Relaxed structures: GaAs0.75Sb0.25/In0.125Al0.125Ga0.75As0.8125Sb0.1875 on GaAs(001)

Each layer is strained to the substrate's lattice, and an alloy is one quasirandom cell.

A superlattice of the two layers (Al4As37Ga41In3Sb11), relaxed in r2SCAN:
96
Lattice="7.9917 0 0 0 7.9917 0 0 0 35.3792" pbc="T T T"
Ga 3.914 3.996 0.699
Ga 0.08 4.074 0.668
Ga 3.972 0.005 0.78
Ga 0.015 7.939 0.802
As 1.991 0.001 2.212
As 5.998 0.011 2.217
As 1.98 3.991 2.169
Sb 6.01 3.996 2.211
Ga 1.987 2.002 3.625
Ga 1.948 5.983 3.572
Ga 6.08 6.088 3.71
Ga 6.005 1.917 3.759
As 0.052 1.984 5.125
As 3.946 1.982 5.117
As 0.069 6.005 5.117
Sb 3.962 6.001 5.163
Ga 0.088 3.994 6.541
Ga 3.908 3.889 6.635
Ga 0.106 7.99 6.552
Ga 3.887 0.099 6.651
As 1.971 0.015 8.105
Sb 6.016 0.016 8.108
As 1.976 3.976 8.104
Sb 6.016 3.975 8.116
Ga 1.979 1.98 9.539
Ga 1.995 6.007 9.521
Ga 6.018 1.994 9.74
Ga 5.997 5.993 9.711
As 0.061 1.982 11.047
As 3.946 1.974 11.026
As 0.054 6.007 11.048
As 3.944 6.015 11.03
Ga 0.113 3.978 12.421
Ga 3.885 3.993 12.396
Ga 0.026 0.018 12.49
Ga 3.987 0.001 12.499
As 1.996 0.019 13.916
As 6.015 0.027 13.925
As 2.009 3.967 13.928
Sb 5.986 3.979 13.892
Ga 1.946 6.001 15.274
Ga 2.027 1.976 15.386
Ga 6.086 6.073 15.38
Ga 5.976 1.932 15.476
As 0.039 2.041 16.801
As 0.058 5.945 16.792
As 3.969 1.949 16.918
Sb 3.975 6.03 16.859
Al 0.12 3.99 18.245
Ga 3.916 3.929 18.339
In 0.029 0 18.402
Ga 3.965 0.05 18.469
As 1.993 4.005 19.836
Sb 6.023 4.008 19.812
As 5.912 7.972 19.925
As 2.08 0 19.984
Ga 5.896 1.934 21.327
Ga 2.069 2.034 21.31
Al 2.007 5.969 21.356
Ga 5.991 6.049 21.421
As 3.995 2.006 22.809
Sb 7.968 1.994 22.825
As 0.016 6.005 22.84
As 3.984 5.989 22.802
Ga 4.012 4.008 24.221
Ga 4.004 7.982 24.223
Ga 7.957 4.071 24.345
Ga 7.983 7.923 24.355
As 2.038 3.946 25.644
As 2.042 0.046 25.653
As 5.934 4.031 25.737
As 5.95 7.957 25.745
Ga 2.108 1.99 27.09
Ga 5.888 2.006 27.122
In 2.02 5.997 27.221
Ga 5.94 5.983 27.227
Sb 0.018 2.063 28.588
As 3.984 1.983 28.67
As 7.892 5.932 28.691
As 4.07 6.012 28.771
Ga 3.95 3.993 30.11
Ga 4.022 0.003 30.18
Al 0.101 4.075 30.211
In 7.953 7.943 30.311
As 2.057 4.043 31.669
Sb 5.973 4.001 31.714
As 2.134 7.962 31.712
As 5.847 7.97 31.806
Ga 2.105 1.996 33.05
Ga 5.847 1.925 33.221
Al 2.045 6.012 33.177
Ga 5.939 6.05 33.307
Sb 0.028 1.966 34.584
As 0.033 6.048 34.622
As 3.928 1.985 34.684
As 3.95 6.015 34.713
